Relaxed structures from a DFT study of Ni on Al's site paired with one Al vacancy in Ni5Al3 (Cmmm)

They can include metastable forms and reference structures, such as a clean host or a free molecule. Learned potentials proposed many of the starting structures, and made any amorphous part.

A periodic cell (Al46Ni81), relaxed in r2SCAN:
127
Lattice="-6.5772 7.4016 -7.4559 -6.5772 -7.4016 7.4559 6.5772 7.4016 7.4559" pbc="T T T"
Al -6.591 5.77 -5.595
Al -6.603 3.716 -3.739
Ni -3.324 3.707 -3.725
Ni -4.948 5.561 -3.728
Ni -4.921 9.24 -3.728
Al -9.845 2.049 -1.865
Al -3.298 2.065 -1.866
Ni -8.068 3.714 -1.866
Ni -5.12 3.716 -1.876
Al -3.288 5.338 -1.875
Al -6.612 5.784 -1.873
Ni -4.77 7.395 -1.873
Ni -1.755 7.368 -1.877
Al -3.28 9.457 -1.865
Al -9.841 -0.014 0.021
Ni -11.499 1.824 0.022
Ni -8.22 1.845 0.004
Ni -1.654 1.847 -0.011
Ni -4.937 1.872 -0.028
Ni -9.862 3.691 0.01
Al -6.589 3.713 -0.008
Ni -3.285 3.711 -0.015
Ni -1.605 5.544 -0.034
Ni -4.944 5.559 -0.014
Al -3.269 7.386 -0.022
Ni -4.925 9.229 -0.02
Ni -1.641 9.248 -0.015
Al -0.016 11.111 0.008
Ni -4.855 0.075 1.779
Ni -1.475 3.694 1.849
Al -3.28 5.343 1.847
Ni -4.769 7.402 1.847
Al -3.26 9.432 1.849
Ni -11.352 -0.006 1.873
Ni -8.312 -0.046 1.879
Ni -1.8 0.005 1.893
Al -0.013 1.636 1.865
Al -6.594 1.677 1.861
Al -9.849 2.043 1.872
Al -3.296 2.054 1.854
Ni -8.057 3.709 1.869
Ni -5.098 3.713 1.854
Ni 1.472 3.688 1.859
Al -6.578 5.769 1.864
Al 0.003 5.751 1.858
Ni -1.802 7.391 1.852
Al -0.024 9.056 1.856
Ni 1.469 11.115 1.869
Ni -1.548 11.162 1.861
Al -6.421 -1.761 2.038
Al -3.47 -0.159 3.647
Ni -6.48 -3.677 3.716
Ni -3.325 -3.649 3.711
Ni -8.207 -1.876 3.723
Ni -1.681 -1.845 3.706
Al -9.84 -0.017 3.727
Ni -6.525 -0.007 3.734
Ni -0.006 0.003 3.727
Ni -8.213 1.843 3.733
Ni -1.689 1.821 3.722
Ni -4.928 1.855 3.722
Al -6.569 3.711 3.729
Ni -3.288 3.705 3.723
Al -0.014 3.679 3.727
Ni 3.288 3.702 3.726
Ni -1.641 5.545 3.725
Ni -4.931 5.558 3.731
Ni 1.637 5.551 3.727
Al -3.289 7.396 3.723
Ni -0.011 7.403 3.726
Ni -4.876 9.26 3.725
Ni -1.659 9.269 3.722
Ni 1.621 9.258 3.723
Al -6.462 -1.742 5.439
Ni -1.889 -0.009 5.537
Ni -5.047 -3.768 5.622
Ni -8.072 -3.697 5.555
Al -3.33 -2.067 5.587
Ni -4.755 0.032 5.636
Al -0.026 1.618 5.587
Al -6.562 1.652 5.594
Al -3.298 2.058 5.586
Ni -8.053 3.7 5.582
Ni -5.097 3.714 5.599
Ni -1.474 3.69 5.604
Ni 1.467 3.686 5.591
Al -3.272 5.34 5.607
Al 3.281 5.341 5.593
Al -6.594 5.77 5.603
Al 0.004 5.754 5.596
Ni -4.759 7.396 5.606
Ni -1.812 7.392 5.594
Ni 1.816 7.405 5.598
Ni 4.758 7.415 5.6
Al -0.011 9.04 5.592
Ni -6.585 -7.388 7.445
Al -6.579 -3.716 7.429
Ni -4.944 -1.859 7.438
Ni -6.565 -0.014 7.431
Ni -1.657 -1.845 7.458
Al -3.28 0.007 7.469
Ni -0.02 0.013 7.463
Ni -4.936 1.873 7.482
Ni -1.646 1.856 7.467
Ni -3.285 3.709 7.466
Al 0.003 3.686 7.485
Ni 3.293 3.711 7.459
Ni -1.6 5.542 7.493
Ni 1.619 5.529 7.468
Ni 4.92 5.543 7.474
Ni -4.938 5.558 7.462
Al 3.291 7.345 7.496
Ni -0.006 7.389 7.462
Al -3.299 -2.054 9.32
Ni -4.778 0.007 9.321
Ni -1.797 0.018 9.327
Al -3.292 2.07 9.331
Ni 1.585 3.661 9.276
Al -3.292 5.343 9.329
Ni 3.197 5.459 9.341
Al 0.019 1.714 9.386
Ni -1.507 3.712 9.351
Ni -1.646 -1.841 11.183
Al -3.284 0.018 11.185
Ni 0.008 0.012 11.185
Ni -1.656 1.885 11.185
Al 0.008 1.687 12.986

A periodic cell (Al46Ni81), relaxed in r2SCAN:
127
Lattice="-6.5772 7.4016 -7.4559 -6.5772 -7.4016 7.4559 6.5772 7.4016 7.4559" pbc="T T T"
Al -6.52 5.735 -5.593
Al -6.567 3.703 -3.721
Ni -4.907 5.539 -3.719
Ni -8.169 5.575 -3.742
Ni -6.51 7.404 -3.73
Ni -4.895 9.259 -3.728
Al -9.873 2.075 -1.892
Ni -8.069 3.727 -1.874
Ni -5.086 3.695 -1.851
Al -3.267 5.328 -1.86
Al -6.563 5.768 -1.865
Ni -4.744 7.399 -1.857
Al -3.308 1.977 -1.759
Ni -1.829 7.41 -1.84
Al -3.296 9.476 -1.839
Ni -13.087 0.003 -0.001
Ni -6.668 -0.005 0.005
Ni -1.613 1.814 0.022
Ni -11.472 1.858 -0.003
Ni -8.261 1.878 -0.032
Al -6.589 3.72 -0.001
Ni -3.294 3.655 0.029
Ni -4.921 5.544 0.004
Ni -1.653 5.534 0.007
Al -3.293 7.406 0.015
Ni -1.64 9.259 0.004
Ni -1.592 12.977 0.012
Ni -3.338 -0.022 0.149
Ni -5.002 1.826 0.063
Al -5.162 -0.268 1.863
Ni -8.328 -0.072 1.863
Ni -11.32 0.001 1.862
Ni -1.655 -0.006 1.863
Al 0.051 1.66 1.863
Al -6.735 1.753 1.862
Al -3.277 1.904 1.863
Al -9.841 2.058 1.863
Ni -5.086 3.685 1.863
Ni -1.493 3.679 1.863
Ni 1.498 3.71 1.863
Ni -8.103 3.763 1.863
Al -3.29 5.336 1.863
Al -6.584 5.772 1.863
Al 0.01 5.757 1.863
Ni -4.783 7.413 1.862
Ni -1.8 7.399 1.863
Al 0.012 9.033 1.862
Al -3.289 9.473 1.863
Ni -1.461 11.093 1.863
Ni 1.493 11.079 1.863
Ni -3.338 -0.022 3.577
Ni -3.276 -3.672 3.708
Ni -8.231 -1.865 3.71
Ni -4.981 -1.866 3.712
Al -9.842 -0.007 3.724
Ni -6.668 -0.005 3.72
Ni -5.002 1.825 3.662
Ni -1.613 1.814 3.704
Al -6.589 3.72 3.727
Ni -3.294 3.655 3.696
Al 0 3.69 3.729
Ni -4.921 5.545 3.721
Ni -1.653 5.534 3.718
Al -3.293 7.406 3.71
Ni -0.004 7.396 3.741
Ni -1.64 9.259 3.721
Ni -8.26 1.878 3.757
Ni 3.28 3.74 3.755
Ni 1.64 5.557 3.755
Al 3.278 7.408 3.778
Ni 1.643 9.243 3.75
Ni 3.282 11.067 3.755
Al -3.301 -1.982 5.488
Ni -4.812 -0.003 5.522
Ni -1.79 0.001 5.524
Al -3.308 1.977 5.484
Ni -8.066 -3.734 5.59
Ni -5.1 -3.698 5.576
Al -6.605 -1.655 5.571
Al -6.588 1.647 5.576
Al 0.016 1.643 5.589
Ni -8.069 3.727 5.599
Ni -5.086 3.695 5.576
Ni -1.489 3.668 5.591
Ni 1.477 3.704 5.605
Al -3.267 5.328 5.585
Al -0.028 5.747 5.61
Al -6.563 5.768 5.59
Ni -4.744 7.398 5.583
Ni -1.829 7.41 5.565
Al -0.011 9.048 5.605
Al 3.276 5.419 5.693
Ni 1.765 7.399 5.659
Ni 4.787 7.403 5.657
Ni -3.297 -3.661 7.426
Ni -4.937 -1.845 7.426
Ni -1.664 -1.828 7.434
Ni -6.581 -0.006 7.44
Al -3.299 0.006 7.403
Ni -0.003 0.004 7.449
Ni -4.934 1.841 7.431
Ni -1.652 1.841 7.429
Al -6.567 3.703 7.446
Ni -3.295 3.665 7.426
Ni -4.907 5.539 7.444
Al -6.577 -3.712 7.452
Ni 1.639 1.867 7.466
Al -0.015 3.742 7.503
Ni 3.301 3.73 7.473
Ni -1.654 5.537 7.471
Ni 1.596 5.536 7.469
Al -3.265 7.394 7.457
Al -3.316 -2.026 9.318
Ni -4.753 0.003 9.318
Ni -1.837 0.004 9.318
Al -0.02 1.661 9.318
Al -3.285 2.044 9.319
Ni -1.531 3.684 9.319
Ni 1.525 3.728 9.318
Al -3.29 5.324 9.318
Al 3.375 5.413 9.318
Al -0.015 3.742 11.133
Ni -1.664 -1.828 11.203
Ni -0.003 0.004 11.188
Ni -1.652 1.841 11.208
Ni 1.639 1.867 11.171
Al 0.016 1.643 13.048

A periodic cell (Al46Ni81), relaxed in r2SCAN:
127
Lattice="-6.5772 7.4016 -7.4559 -6.5772 -7.4016 7.4559 6.5772 7.4016 7.4559" pbc="T T T"
Al -6.585 5.751 -5.604
Ni -8.227 5.539 -3.754
Ni -4.947 5.543 -3.744
Ni -6.576 7.399 -3.737
Ni -4.923 9.244 -3.742
Al -9.845 2.056 -1.851
Al -3.292 2.062 -1.869
Ni -8.044 3.702 -1.853
Ni -5.116 3.699 -1.874
Al -3.288 5.327 -1.881
Al -6.592 5.766 -1.875
Ni -4.758 7.373 -1.892
Ni -1.812 7.388 -1.868
Al -3.295 9.463 -1.871
Ni -6.579 -0.003 0.01
Ni -11.505 1.842 -0.002
Ni -8.219 1.848 0.009
Ni -4.927 1.847 -0.004
Ni -1.651 1.844 -0.014
Al -6.571 3.701 0.003
Ni -3.281 3.7 -0.012
Ni -1.639 5.546 -0.019
Ni -8.211 5.557 0.011
Ni -4.932 5.552 -0.007
Al -3.29 7.398 -0.004
Ni -0.017 7.402 -0.016
Ni -4.94 9.206 -0.039
Ni -1.691 9.269 0.015
Al -0.025 11.097 0.003
Ni -11.354 -0.007 1.857
Ni -8.336 -0.03 1.865
Ni -4.835 0.008 1.866
Ni -1.778 -0.006 1.859
Al -0.008 1.641 1.855
Al -6.577 1.656 1.871
Al -3.288 2.049 1.86
Al -9.86 2.052 1.86
Ni -8.053 3.706 1.868
Ni -5.088 3.702 1.866
Ni -1.474 3.699 1.85
Ni 1.47 3.701 1.851
Al -3.285 5.347 1.861
Al -6.561 5.764 1.872
Al -0.018 5.766 1.855
Ni -4.772 7.425 1.865
Ni -1.829 7.418 1.86
Al -0.029 9.056 1.852
Al -3.437 9.568 1.864
Ni -1.572 11.143 1.854
Ni 1.472 11.098 1.854
Al -6.502 -1.76 1.955
Ni -3.295 -3.671 3.738
Ni -8.222 -1.889 3.709
Al -3.297 -0.056 3.679
Al -9.846 -0.021 3.711
Ni -6.577 -0.01 3.738
Ni -8.224 1.846 3.725
Ni -4.924 1.846 3.736
Ni -1.655 1.84 3.725
Al -6.569 3.701 3.731
Ni -3.277 3.7 3.731
Al -0.008 3.696 3.725
Ni -4.928 5.552 3.74
Ni -1.645 5.55 3.731
Ni 1.64 5.561 3.715
Al -3.291 7.402 3.731
Ni -0.014 7.41 3.72
Ni -1.678 9.264 3.703
Ni 1.628 9.255 3.712
Al -0.025 11.098 3.708
Ni 3.255 11.097 3.716
Ni -4.899 -1.847 3.786
Ni -4.885 9.228 3.795
Ni -8.059 -3.707 5.525
Al -6.571 -1.697 5.535
Ni -5.051 -3.702 5.581
Al -3.27 -2.044 5.612
Ni -4.757 0.023 5.606
Ni -1.82 0.008 5.581
Al -6.594 1.641 5.598
Al 0.005 1.631 5.579
Al -3.271 2.063 5.598
Ni -8.061 3.702 5.576
Ni -5.098 3.699 5.6
Ni -1.437 3.694 5.635
Ni 1.47 3.699 5.588
Al -3.265 5.327 5.61
Al 3.279 5.354 5.581
Al -6.597 5.76 5.603
Al 0.011 5.763 5.588
Ni -4.761 7.373 5.62
Ni -1.809 7.39 5.595
Ni 1.822 7.426 5.579
Ni 4.753 7.411 5.603
Al -0.014 9.038 5.585
Al -6.582 -3.706 7.421
Ni 3.237 3.73 7.445
Ni 1.614 5.58 7.436
Ni -3.285 -3.695 7.46
Ni -4.942 -1.84 7.453
Al -3.27 0.016 7.464
Ni 0.004 0.005 7.464
Ni -4.941 1.855 7.459
Ni -1.594 1.868 7.478
Ni -3.285 3.696 7.46
Al 0.127 3.687 7.544
Ni -4.941 5.541 7.459
Ni -1.581 5.521 7.484
Ni 4.914 5.532 7.474
Al 3.279 7.347 7.505
Al -3.262 7.38 7.469
Al -3.29 -2.049 9.315
Ni -4.782 0.009 9.313
Ni -1.774 0.016 9.321
Al -3.292 2.056 9.315
Ni -1.505 3.693 9.319
Al -3.29 5.337 9.314
Ni 3.193 5.403 9.324
Al 0.053 1.728 9.41
Ni 0.112 3.688 11.093
Ni -3.292 -3.695 11.175
Ni -1.641 -1.843 11.18
Al -3.275 0.018 11.173
Ni 0.005 0.008 11.198
Ni -1.652 1.877 11.172
Al 0.002 1.69 12.997
Ni -0.003 0.006 14.895

A periodic cell (Al46Ni81), relaxed in r2SCAN:
127
Lattice="-6.5772 7.4016 -7.4559 -6.5772 -7.4016 7.4559 6.5772 7.4016 7.4559" pbc="T T T"
Al -6.555 5.8 -5.608
Al -6.577 3.712 -3.73
Ni -3.3 3.68 -3.708
Ni -4.926 5.551 -3.719
Ni -6.569 7.408 -3.744
Ni -4.918 9.255 -3.721
Al -9.858 2.057 -1.873
Ni -8.065 3.711 -1.868
Ni -5.086 3.69 -1.863
Al -3.293 5.347 -1.856
Al -6.58 5.766 -1.867
Ni -4.765 7.405 -1.86
Ni -1.797 7.401 -1.854
Al -3.279 9.471 -1.857
Al -3.298 1.966 -1.782
Ni -6.626 -0.004 0.003
Ni -11.512 1.807 -0.02
Ni -4.983 1.831 -0.002
Ni -1.585 1.761 -0.012
Ni -8.234 1.858 -0.001
Al -6.578 3.702 0
Ni -3.285 3.675 0
Ni -4.931 5.543 0.001
Ni -1.629 5.53 -0.005
Al -3.278 7.4 -0.001
Ni -1.64 9.266 0.001
Al -0.006 11.131 -0.003
Ni -1.559 13.023 0.003
Ni -4.824 -0.004 1.838
Al 0.024 1.599 1.831
Al -3.284 1.982 1.776
Ni -1.466 3.672 1.845
Ni 1.461 3.692 1.848
Al -6.597 -1.659 1.876
Ni -11.306 -0.004 1.9
Ni -8.396 -0.003 1.866
Ni -1.782 -0.003 1.862
Al -6.597 1.647 1.866
Al -9.876 2.068 1.861
Ni -8.059 3.709 1.868
Ni -5.094 3.691 1.863
Al -3.278 5.327 1.854
Al 0 5.74 1.854
Al -6.58 5.776 1.874
Ni -4.758 7.399 1.851
Ni -1.804 7.398 1.855
Al 0 9.05 1.864
Al -3.289 9.472 1.86
Ni -1.481 11.127 1.861
Ni 1.475 11.106 1.865
Ni -3.28 -3.674 3.701
Ni -8.216 -1.869 3.737
Ni -4.942 -1.856 3.717
Ni -1.648 -1.837 3.714
Al -9.842 -0.001 3.745
Ni -6.584 0 3.729
Al -3.31 -0.002 3.698
Ni -1.656 1.841 3.712
Ni -8.227 1.863 3.732
Ni -4.933 1.85 3.714
Al -6.577 3.712 3.73
Ni -3.289 3.68 3.701
Al 0 3.683 3.722
Ni 3.288 3.727 3.749
Ni -1.648 5.537 3.719
Ni -4.932 5.554 3.718
Ni 1.641 5.551 3.74
Al -3.282 7.396 3.719
Ni -0.012 7.398 3.722
Ni -4.908 9.246 3.728
Ni 1.643 9.247 3.74
Ni -1.649 9.261 3.719
Al 3.282 7.395 3.765
Ni -8.132 -3.712 5.589
Ni -5.033 -3.688 5.585
Al -3.286 -2.043 5.586
Al -6.576 -1.66 5.588
Ni -4.769 0.001 5.585
Ni -1.822 0.003 5.579
Al -0.003 1.642 5.588
Al -6.577 1.653 5.589
Al -3.297 2.058 5.585
Ni -8.064 3.731 5.591
Ni -5.097 3.708 5.589
Ni -1.491 3.695 5.587
Ni 1.493 3.714 5.591
Al -3.307 5.351 5.585
Al -0.023 5.745 5.587
Al -6.55 5.795 5.609
Ni -1.812 7.398 5.586
Ni 1.733 7.398 5.606
Ni 4.865 7.444 5.591
Ni -4.789 7.451 5.564
Al -0.023 9.052 5.588
Al 3.305 5.442 5.679
Al -6.582 -3.793 7.39
Ni 3.291 7.397 7.436
Ni -3.292 -3.698 7.456
Ni -4.951 -1.862 7.453
Ni -1.645 -1.848 7.458
Ni -6.576 0 7.454
Al -3.3 -0.001 7.458
Ni -0.001 0.002 7.455
Ni -1.65 1.849 7.455
Ni -4.941 1.856 7.457
Ni 1.651 1.858 7.454
Ni -3.296 3.698 7.455
Al 0.001 3.698 7.456
Ni 3.297 3.726 7.454
Ni -1.654 5.539 7.454
Ni -4.958 5.573 7.46
Ni 1.594 5.566 7.454
Al -3.297 7.393 7.45
Al 3.284 5.415 9.235
Al -3.299 -2.063 9.326
Ni -4.767 -0.004 9.33
Ni -1.826 -0.001 9.329
Al -0.001 1.636 9.325
Al -3.29 2.059 9.329
Ni -1.468 3.69 9.336
Ni 1.471 3.708 9.332
Al -3.286 5.33 9.326
Ni -1.641 -1.836 11.198
Ni 0.009 0.031 11.206
Ni -1.67 1.832 11.206
Al -0.001 3.625 11.245
Ni 0.013 1.744 13.048

A periodic cell (Al46Ni81), relaxed in r2SCAN:
127
Lattice="-6.5772 7.4016 -7.4559 -6.5772 -7.4016 7.4559 6.5772 7.4016 7.4559" pbc="T T T"
Al -6.556 5.695 -5.55
Ni -4.926 5.543 -3.716
Ni -6.567 7.404 -3.726
Al -3.289 7.403 -3.726
Ni -4.918 9.263 -3.711
Al -9.885 2.044 -1.874
Ni -8.075 3.7 -1.863
Ni -5.075 3.676 -1.858
Al -3.299 5.352 -1.855
Al -6.579 5.755 -1.863
Ni -4.769 7.404 -1.859
Ni -1.806 7.404 -1.865
Al -3.28 9.467 -1.855
Al -3.265 1.944 -1.78
Ni -6.628 -0.001 0.007
Ni -4.965 1.822 -0.001
Ni -1.568 1.819 0.002
Ni -8.251 1.851 0
Al -6.576 3.689 0.005
Ni -3.29 3.68 0.003
Ni -4.939 5.54 0.004
Ni -1.644 5.544 -0.004
Ni -8.213 5.551 0.005
Al -3.286 7.402 -0.001
Ni -1.642 9.254 -0.001
Ni -1.539 12.968 -0.016
Ni -4.809 -0.003 1.828
Ni -1.707 0 1.843
Al -3.271 1.986 1.779
Ni -4.764 7.404 1.848
Al -6.597 -1.649 1.875
Ni -11.375 -0.001 1.874
Ni -8.414 -0.004 1.858
Al -6.598 1.647 1.871
Al 0.022 1.703 1.914
Al -9.884 2.074 1.865
Ni -8.048 3.701 1.881
Ni -5.104 3.682 1.877
Ni -1.47 3.704 1.851
Ni 1.467 3.725 1.855
Al -3.307 5.333 1.87
Al -6.579 5.768 1.889
Al 0 5.757 1.853
Ni -1.806 7.395 1.853
Al 0 9.039 1.862
Al -3.293 9.469 1.856
Ni -1.471 11.098 1.854
Ni 1.467 11.075 1.859
Ni -8.235 -1.86 3.727
Ni -4.924 -1.846 3.707
Ni -1.647 -1.844 3.716
Ni -6.585 0.001 3.721
Al -3.289 0.001 3.684
Ni -4.928 1.847 3.706
Ni -1.655 1.847 3.721
Ni -8.232 1.86 3.726
Ni -3.288 3.683 3.705
Al 0 3.712 3.739
Ni -1.647 5.543 3.722
Ni -4.944 5.564 3.741
Ni 1.641 5.557 3.743
Al -3.279 7.394 3.709
Ni -0.012 7.4 3.729
Ni -4.909 9.245 3.719
Ni 1.652 9.239 3.747
Ni -1.657 9.254 3.725
Al 0 11.084 3.74
Ni 3.276 11.079 3.746
Ni 3.288 3.731 3.751
Al -6.578 3.757 3.779
Ni -6.567 7.406 3.756
Al 3.277 7.392 3.756
Ni -4.809 7.407 5.526
Ni -8.134 -3.696 5.586
Ni -5.029 -3.666 5.581
Al -3.277 -2.036 5.585
Al -6.577 -1.647 5.579
Ni -4.762 0.003 5.576
Ni -1.817 0.004 5.58
Al -0.002 1.648 5.592
Al -6.577 1.66 5.578
Al -3.299 2.054 5.586
Ni -8.099 3.714 5.59
Ni -5.063 3.693 5.586
Ni -1.497 3.7 5.593
Ni 1.499 3.721 5.597
Al -3.314 5.354 5.582
Al -0.024 5.754 5.597
Ni -1.822 7.401 5.592
Ni 1.741 7.399 5.615
Al -0.023 9.045 5.597
Al 3.313 5.444 5.676
Al -6.538 7.377 7.24
Ni -4.946 -5.549 7.45
Al -6.578 -3.744 7.387
Ni -6.577 0 7.444
Al -6.579 3.721 7.404
Ni -4.977 5.535 7.44
Al -3.326 7.391 7.443
Ni 3.332 7.389 7.429
Ni -3.287 -3.688 7.459
Ni -4.936 -1.847 7.452
Al -3.289 0.001 7.457
Ni 0 0.002 7.458
Ni -4.937 1.843 7.455
Ni -1.64 1.852 7.456
Ni 1.643 1.861 7.455
Ni -3.292 3.693 7.455
Al 0.002 3.708 7.459
Ni 3.292 3.722 7.456
Ni -1.666 5.546 7.457
Ni 1.605 5.574 7.457
Al 3.317 5.419 9.221
Al -3.272 -2.056 9.34
Ni -4.764 -0.006 9.326
Ni -1.819 0.003 9.328
Al -0.001 1.635 9.336
Al -3.284 2.056 9.326
Ni -1.473 3.7 9.334
Ni 1.477 3.719 9.329
Al -3.315 5.327 9.313
Ni -1.632 -1.827 11.219
Ni -1.667 1.832 11.198
Al 0 3.648 11.233
Ni 3.3 3.725 11.154
Ni -1.685 -0.003 12.993
Ni 0.017 1.778 12.995

A periodic cell (Al46Ni81), relaxed in r2SCAN:
127
Lattice="-6.5772 7.4016 -7.4559 -6.5772 -7.4016 7.4559 6.5772 7.4016 7.4559" pbc="T T T"
Al -6.528 5.754 -5.593
Ni -3.286 3.692 -3.693
Ni -8.164 5.536 -3.749
Ni -4.899 5.546 -3.731
Ni -6.54 7.412 -3.708
Al -3.308 7.42 -3.703
Al -9.895 2.095 -1.926
Ni -8.04 3.698 -1.868
Al -6.562 5.761 -1.863
Al -3.297 2.027 -1.82
Ni -5.096 3.693 -1.832
Al -3.299 5.352 -1.83
Ni -4.774 7.416 -1.832
Ni -1.818 7.434 -1.832
Al -3.318 9.497 -1.805
Ni -6.622 -0.006 0.007
Ni -4.932 1.831 0.026
Ni -1.629 1.833 -0.003
Ni -8.251 1.863 -0.019
Al -6.585 3.695 0.011
Ni -3.269 3.694 0.006
Ni -4.943 5.551 0.018
Ni -1.623 5.552 -0.004
Al -3.299 7.409 0.025
Ni -1.605 9.254 -0.01
Ni -1.587 12.938 0.018
Al -3.296 -0.09 0.095
Ni -3.23 11.121 0.066
Al -6.775 -1.725 1.862
Ni -11.323 -0.005 1.862
Ni -8.437 0.017 1.862
Ni -4.907 -0.02 1.862
Ni -1.683 0.039 1.862
Al -6.625 1.653 1.862
Al 0.051 1.663 1.862
Al -3.271 2.042 1.862
Al -9.898 2.075 1.862
Ni -8.091 3.705 1.862
Ni -5.089 3.692 1.862
Ni -1.442 3.697 1.862
Ni 1.452 3.706 1.862
Al -3.279 5.338 1.862
Al 0.041 5.748 1.862
Al -6.604 5.755 1.862
Ni -4.825 7.417 1.862
Ni -1.754 7.367 1.862
Al 0.02 9.05 1.862
Al -3.144 9.369 1.862
Ni -1.455 11.145 1.862
Ni 1.542 11.094 1.862
Al -3.296 -0.09 3.63
Ni -4.992 -1.869 3.665
Ni -6.623 -0.006 3.717
Ni -4.932 1.831 3.698
Ni -1.63 1.833 3.728
Ni -8.251 1.863 3.744
Al -6.585 3.695 3.714
Ni -3.269 3.694 3.718
Ni -4.943 5.551 3.707
Ni -1.623 5.552 3.728
Al -3.3 7.409 3.7
Ni 0.024 7.394 3.745
Ni 1.677 9.248 3.723
Ni -1.605 9.254 3.735
Ni -3.231 11.121 3.659
Al 0.043 11.096 3.729
Ni -8.294 -1.807 3.789
Ni 1.64 1.865 3.771
Al 0.006 3.696 3.783
Ni 3.258 3.71 3.76
Ni 1.631 5.544 3.769
Al 3.277 7.38 3.753
Ni -5.156 -3.698 5.433
Ni -8.073 -3.708 5.533
Al -3.307 -2.083 5.536
Al -6.593 -1.683 5.519
Ni -4.761 -0.018 5.546
Ni -1.82 -0.034 5.539
Al -3.298 2.027 5.544
Al -6.552 1.633 5.579
Ni -8.04 3.698 5.592
Ni -5.097 3.693 5.557
Ni -1.496 3.693 5.647
Al 3.271 5.319 5.645
Al -3.299 5.352 5.555
Al -6.562 5.761 5.588
Ni -4.774 7.416 5.557
Ni -1.818 7.434 5.557
Ni 1.817 7.384 5.634
Ni 4.757 7.367 5.642
Al 0.025 9.035 5.602
Al -0.004 1.686 5.672
Ni 1.422 3.704 5.748
Al -0.016 5.719 5.661
Ni -4.937 -5.537 7.409
Al -6.571 -3.705 7.398
Ni -3.319 -3.692 7.421
Ni -4.947 -1.858 7.411
Ni -1.654 -1.856 7.44
Ni -6.553 -0.008 7.436
Al -3.3 -0.021 7.428
Ni -1.708 1.8 7.393
Ni -3.286 3.692 7.417
Ni -1.717 5.595 7.392
Ni -6.54 7.412 7.433
Al -3.307 7.42 7.428
Ni -0.018 0.015 7.471
Ni -4.9 1.846 7.458
Al -6.534 3.694 7.452
Ni -4.899 5.546 7.455
Ni 1.585 5.532 7.515
Ni 1.63 1.888 7.561
Ni -0.193 3.702 7.736
Al -3.318 -2.064 9.318
Ni -4.748 0.01 9.318
Ni -1.842 -0.01 9.318
Al -0.152 1.745 9.318
Al -3.166 2.132 9.318
Al 1.643 3.809 9.318
Al -3.175 5.261 9.318
Ni 3.365 5.51 9.318
Ni -0.193 3.702 10.9
Ni 1.63 1.888 11.075
Ni -1.654 -1.856 11.197
Ni -0.018 0.015 11.165
Ni -1.708 1.8 11.243
Al -0.004 1.686 12.964
